Relaxed structures: Cs2RbMg12As9

In Cs2RbMg12As9, every Mg atom was replaced by Zn, Cd or Hg. Each began in the structure of Cs2RbMg12As9, and the atoms and the lattice relaxed within its symmetry.

Cs2RbMg12As9 (Cmmm), relaxed in PBEsol (VASP):
{"group": "Cmmm", "cell": {"a": 6.294, "b": 18.882, "c": 10.584}, "sites": [["As", "2d", 0, 0, 0.5], ["As", "4j", 0, 0.3332, 0.5], ["As", "4l", 0, 0.5, 0.2112], ["As", "8n", 0, 0.1664, 0.2115], ["Cs", "4i", 0, 0.3335, 0], ["Mg", "8m", 0.25, 0.25, 0.3409], ["Mg", "16r", 0.25, 0.4167, 0.341], ["Rb", "2a", 0, 0, 0]]}
